Relaxed structures: In0.125Ga0.875P/AlP0.8125Sb0.1875 on AlAs0.125P0.875(110)

Each layer is strained to the substrate's lattice, and an alloy is one quasirandom cell.

Bulk In0.125Ga0.875P, strained in its (110) plane (14 Ga, 2 In and 16 P atoms), relaxed in r2SCAN+rVV10:
32
Lattice="7.7626 0 0 0 10.978 0 0 0 7.7697" pbc="T T T"
P 5.82 4.117 0.97
Ga 3.898 5.512 0.987
Ga 7.745 5.514 0.986
P 2.034 9.52 0.972
P 5.733 9.497 0.98
Ga 3.9 10.946 0.989
In 7.751 10.956 0.992
P 1.941 4.202 1.064
P 3.882 1.371 2.914
Ga 1.96 2.778 2.931
Ga 5.805 2.77 2.929
P 3.895 6.86 2.928
P 7.75 6.885 2.914
Ga 1.958 8.211 2.93
Ga 5.807 8.209 2.928
P 0.004 1.461 3.006
P 1.95 4.226 4.767
Ga 3.897 5.513 4.842
Ga 7.743 5.518 4.841
P 5.822 9.58 4.839
Ga 3.897 10.953 4.841
Ga 7.745 10.959 4.835
P 5.806 4.14 4.857
P 1.94 9.605 4.854
P 7.666 1.372 6.703
P 3.973 1.284 6.802
In 1.96 2.768 6.786
Ga 5.8 2.764 6.783
P 3.882 6.837 6.786
P 0 6.862 6.798
Ga 1.957 8.21 6.782
Ga 5.806 8.206 6.779

Bulk AlP0.8125Sb0.1875, strained in its (110) plane (AlP0.8125Sb0.1875), relaxed in r2SCAN+rVV10:
{"group": "Pmm2", "cell": {"a": 7.763, "b": 8.005, "c": 10.978}, "sites": [["Al", "2e", 0.2497, 0, 0.9757], ["Al", "2e", 0.267, 0, 0.4892], ["Al", "2f", 0.2514, 0.5, 0.505], ["Al", "2f", 0.2526, 0.5, 0.0022], ["Al", "2g", 0, 0.2681, 0.2592], ["Al", "2g", 0, 0.2706, 0.7561], ["Al", "2h", 0.5, 0.2539, 0.7451], ["Al", "2h", 0.5, 0.2706, 0.2567], ["P", "1b", 0, 0.5, 0.1259], ["P", "1b", 0, 0.5, 0.625], ["P", "1c", 0.5, 0, 0.6262], ["P", "1d", 0.5, 0.5, 0.1256], ["P", "1d", 0.5, 0.5, 0.6263], ["P", "4i", 0.2527, 0.2586, 0.3801], ["P", "4i", 0.2537, 0.2601, 0.8725], ["Sb", "1a", 0, 0, 0.1272], ["Sb", "1a", 0, 0, 0.6273], ["Sb", "1c", 0.5, 0, 0.1271]]}

A superlattice of the two layers (32 Al, 28 Ga, 4 In, 58 P and 6 Sb atoms), relaxed in r2SCAN:
128
Lattice="7.7626 0 0 0 10.978 0 0 0 31.5493" pbc="T T T"
In 0.01 10.975 0.921
P 1.939 4.1 0.972
Ga 3.874 5.445 1
Ga 0.007 5.452 1.007
P 5.727 9.527 0.988
Ga 3.866 10.966 0.976
P 5.824 4.108 1.073
P 2.032 9.519 1.06
P 3.883 1.347 2.934
Ga 1.954 2.735 2.904
P 3.89 6.84 2.922
P 7.753 6.865 2.915
Ga 5.805 8.208 2.93
P 7.759 1.418 3.001
Ga 5.806 2.74 2.993
Ga 1.956 8.193 2.993
P 1.949 4.202 4.739
Ga 3.898 5.496 4.846
Ga 7.742 5.5 4.847
Ga 7.743 10.93 4.848
P 5.807 4.121 4.898
P 5.821 9.548 4.861
P 1.94 9.583 4.902
Ga 3.899 10.924 4.858
P 7.667 1.345 6.724
P 3.973 1.263 6.816
Ga 5.802 2.74 6.811
In 1.959 2.752 6.779
P 0.002 6.835 6.813
P 3.88 6.809 6.804
Ga 1.958 8.184 6.814
Ga 5.807 8.177 6.801
P 5.823 4.093 8.761
P 1.941 4.172 8.848
Ga 3.899 5.483 8.78
Ga 7.747 5.488 8.772
P 2.036 9.498 8.764
P 5.737 9.474 8.77
Ga 3.902 10.924 8.776
In 7.756 10.941 8.802
P 3.883 1.356 10.698
Ga 1.962 2.764 10.734
Ga 5.806 2.752 10.715
P 3.896 6.822 10.73
P 7.753 6.856 10.7
Ga 1.962 8.181 10.709
Ga 5.807 8.179 10.715
P 0.005 1.445 10.831
P 5.816 4.112 12.64
P 1.949 4.189 12.599
Ga 7.747 5.495 12.632
P 1.941 9.593 12.609
P 5.825 9.57 12.611
Ga 3.898 10.936 12.619
Ga 3.9 5.494 12.668
Ga 7.749 10.941 12.667
Ga 5.823 2.711 14.539
Ga 1.94 8.223 14.53
P 3.979 1.257 14.588
P 7.663 1.257 14.628
In 1.939 2.706 14.62
P 3.885 6.869 14.595
P 7.761 6.858 14.578
Ga 5.825 8.234 14.562
P 5.821 4.122 16.435
Al 3.895 5.493 16.534
Al 7.75 5.492 16.527
P 1.94 9.598 16.453
P 5.822 9.559 16.534
P 1.941 4.206 16.64
Al 3.889 10.931 16.558
Al 7.755 10.928 16.582
Al 5.821 2.705 18.308
Al 1.941 8.177 18.315
P 3.851 1.424 18.442
Al 5.821 8.132 18.397
P 0.031 1.429 18.452
Al 1.942 2.833 18.538
P 0.019 6.826 18.477
P 3.862 6.827 18.481
Al 3.882 0.295 20.526
Al 7.762 0.296 20.526
Sb 5.821 4.106 20.494
Al 0.132 5.622 20.538
Al 3.749 5.623 20.538
Sb 1.94 9.606 20.492
Sb 5.822 9.614 20.524
P 1.941 4.123 20.564
P 0.028 1.426 22.601
P 3.853 1.422 22.611
Al 1.941 2.818 22.577
P 0.019 6.831 22.598
P 3.862 6.833 22.593
Al 5.82 2.705 22.678
Al 1.94 8.187 22.674
Al 5.821 8.159 22.669
P 1.942 4.133 24.533
P 5.82 4.141 24.523
Al 0.009 5.462 24.533
Al 3.871 5.465 24.524
P 1.939 9.621 24.521
P 5.822 9.619 24.526
Al 0.018 10.973 24.504
Al 3.861 10.974 24.528
P 0.028 1.419 26.411
Al 5.819 2.697 26.363
P 3.86 6.849 26.443
Al 1.937 8.196 26.375
Al 5.824 8.166 26.39
P 3.853 1.412 26.453
Al 1.942 2.813 26.485
P 0.019 6.836 26.464
Al 3.886 0.282 28.54
Al 7.758 0.286 28.477
P 1.947 4.139 28.491
Sb 5.812 4.124 28.529
Al 0.131 5.63 28.53
Al 3.746 5.634 28.492
Sb 1.939 9.597 28.571
Sb 5.823 9.593 28.555
P 0.026 1.529 30.466
Al 1.962 2.858 30.519
P 3.854 1.43 30.615
P 0.023 6.81 30.612
P 3.855 6.773 30.582
Al 5.803 2.737 30.718
Al 1.959 8.141 30.735
Al 5.801 8.098 30.681
